Relaxed structures: ScTi3Fe8

In ScTi3Fe8, one Fe atom in 24 (site 1 of 4) was replaced by Al or Cr. All runs used one cell of 36 atoms, in which the atoms and the lattice relaxed.

Al substituting for Fe (site 1 of 4) in ScTi3Fe8 (R3m), 1 in 24, spin-polarized, relaxed in r2SCAN (doubtful):
36
Lattice="-7.3197 4.2243 0.0001 0 8.4485 0.0002 0 2.816 -7.9743" pbc="T T T"
Al -2.44 4.224 -7.478
Fe -4.881 8.448 -7.477
Fe -7.319 12.673 -7.477
Ti -2.44 9.818 -6.954
Ti -4.913 5.653 -6.948
Ti -7.286 9.877 -6.948
Fe -6.097 7.748 -5.462
Fe -3.663 7.745 -5.463
Fe -1.216 7.745 -5.463
Fe -4.879 9.853 -5.462
Fe -0.001 9.853 -5.462
Fe -6.103 11.972 -5.462
Fe -1.218 3.518 -5.42
Fe -2.44 5.635 -5.42
Fe -3.662 11.967 -5.42
Ti -4.878 5.631 -3.98
Ti -0.002 5.631 -3.98
Ti -2.44 9.858 -3.995
Fe -7.307 7.04 -3.492
Fe -2.44 7.041 -3.492
Fe -4.892 11.265 -3.492
Ti -2.44 4.22 -3.002
Ti -4.878 8.451 -3.009
Ti -0.002 8.451 -3.009
Fe -1.215 2.116 -1.561
Fe -2.44 8.441 -1.56
Fe -3.665 10.564 -1.561
Fe -4.878 4.229 -1.52
Fe -0.002 4.229 -1.52
Fe -6.096 6.332 -1.52
Fe -3.665 6.335 -1.52
Fe -1.215 6.335 -1.52
Fe -6.103 10.556 -1.519
Sc -2.44 4.246 -0.008
Sc -4.899 8.437 -0.009
Sc -7.301 12.662 -0.009

Al substituting for Fe (site 1 of 4) in ScTi3Fe8 (R3m), 1 in 24, spin-polarized, relaxed in PBEsol (doubtful):
36
Lattice="-7.1096 4.1053 0.001 0 8.2106 0.0019 0 2.735 -7.7675" pbc="T T T"
Al -2.37 4.103 -7.281
Fe -4.738 8.209 -7.28
Fe -0.002 8.209 -7.28
Ti -4.77 5.491 -6.741
Ti -2.37 9.543 -6.747
Ti -7.079 9.596 -6.74
Fe -1.178 3.415 -5.278
Fe -2.37 5.479 -5.284
Fe -5.921 7.531 -5.316
Fe -3.559 7.524 -5.311
Fe -1.181 7.524 -5.311
Fe -4.737 9.575 -5.311
Fe -0.002 9.575 -5.311
Fe -5.929 11.637 -5.315
Fe -3.562 11.626 -5.276
Ti -4.743 5.475 -3.871
Ti -7.107 9.58 -3.87
Ti -2.37 9.575 -3.891
Fe -7.096 6.842 -3.401
Fe -2.37 6.841 -3.402
Fe -4.753 10.947 -3.4
Ti -2.37 4.106 -2.931
Ti -4.741 8.209 -2.945
Ti -7.108 12.314 -2.944
Fe -1.176 2.058 -1.527
Fe -4.737 4.106 -1.49
Fe -0.002 4.106 -1.49
Fe -5.922 6.154 -1.485
Fe -3.556 6.157 -1.49
Fe -1.183 6.157 -1.49
Fe -2.37 8.2 -1.518
Fe -5.927 10.26 -1.484
Fe -3.564 10.269 -1.526
Sc -2.37 4.124 -0.013
Sc -4.758 8.201 -0.015
Sc -7.092 12.306 -0.014

Cr substituting for Fe (site 1 of 4) in ScTi3Fe8 (R3m), 1 in 24, spin-polarized, relaxed in r2SCAN (doubtful):
36
Lattice="-7.3143 4.2225 -0.0007 0 8.445 -0.0014 0 2.8163 -7.9449" pbc="T T T"
Cr -2.438 4.224 -7.438
Fe -4.873 8.446 -7.448
Fe -0.003 8.446 -7.448
Ti -4.908 5.649 -6.932
Ti -2.438 9.816 -6.92
Ti -7.282 9.872 -6.933
Fe -1.213 3.515 -5.451
Fe -2.438 5.639 -5.457
Fe -3.663 11.96 -5.452
Fe -6.092 7.746 -5.442
Fe -3.661 7.742 -5.439
Fe -1.215 7.742 -5.439
Fe -4.874 9.849 -5.439
Fe -0.002 9.849 -5.439
Fe -6.098 11.968 -5.443
Ti -4.873 5.628 -3.976
Ti -0.003 5.628 -3.976
Ti -2.438 9.858 -3.953
Fe -7.313 7.037 -3.48
Fe -2.438 7.039 -3.48
Fe -4.878 11.26 -3.481
Ti -2.438 4.221 -3.019
Ti -4.876 8.446 -3.001
Ti 0 8.446 -3.001
Fe -1.211 2.116 -1.505
Fe -4.874 4.227 -1.519
Fe -0.002 4.227 -1.519
Fe -6.093 6.331 -1.516
Fe -3.661 6.335 -1.519
Fe -1.215 6.335 -1.519
Fe -2.438 8.435 -1.501
Fe -6.098 10.553 -1.516
Fe -3.665 10.561 -1.506
Sc -7.296 4.212 -0.004
Sc -2.438 4.246 -0.012
Sc -4.895 8.435 -0.005

Cr substituting for Fe (site 1 of 4) in ScTi3Fe8 (R3m), 1 in 24, spin-polarized, relaxed in PBEsol (doubtful):
36
Lattice="-7.114 4.1069 -0.0005 0 8.2139 -0.001 0 2.7389 -7.7153" pbc="T T T"
Cr -2.371 4.109 -7.222
Fe -4.745 8.215 -7.23
Fe -7.111 12.322 -7.23
Ti -4.752 5.484 -6.732
Ti -7.105 9.591 -6.733
Ti -2.371 9.573 -6.724
Fe -1.185 3.421 -5.294
Fe -2.371 5.479 -5.301
Fe -5.924 7.533 -5.278
Fe -3.562 7.532 -5.276
Fe -1.181 7.532 -5.276
Fe -4.74 9.577 -5.274
Fe -0.003 9.577 -5.274
Fe -5.932 11.64 -5.278
Fe -3.557 11.635 -5.295
Ti -4.737 5.472 -3.866
Ti -0.006 5.472 -3.866
Ti -2.371 9.588 -3.848
Fe -7.106 6.844 -3.378
Fe -2.371 6.847 -3.378
Fe -4.75 10.951 -3.379
Ti -2.371 4.104 -2.928
Ti -4.739 8.217 -2.916
Ti -0.004 8.217 -2.916
Fe -1.183 2.056 -1.458
Fe -4.738 4.11 -1.483
Fe -0.005 4.11 -1.483
Fe -5.928 6.157 -1.477
Fe -3.561 6.162 -1.481
Fe -1.182 6.162 -1.481
Fe -2.371 8.21 -1.451
Fe -5.929 10.264 -1.478
Fe -3.56 10.27 -1.459
Sc -2.371 4.131 -0.007
Sc -4.76 8.202 -0.003
Sc -7.096 12.309 -0.003
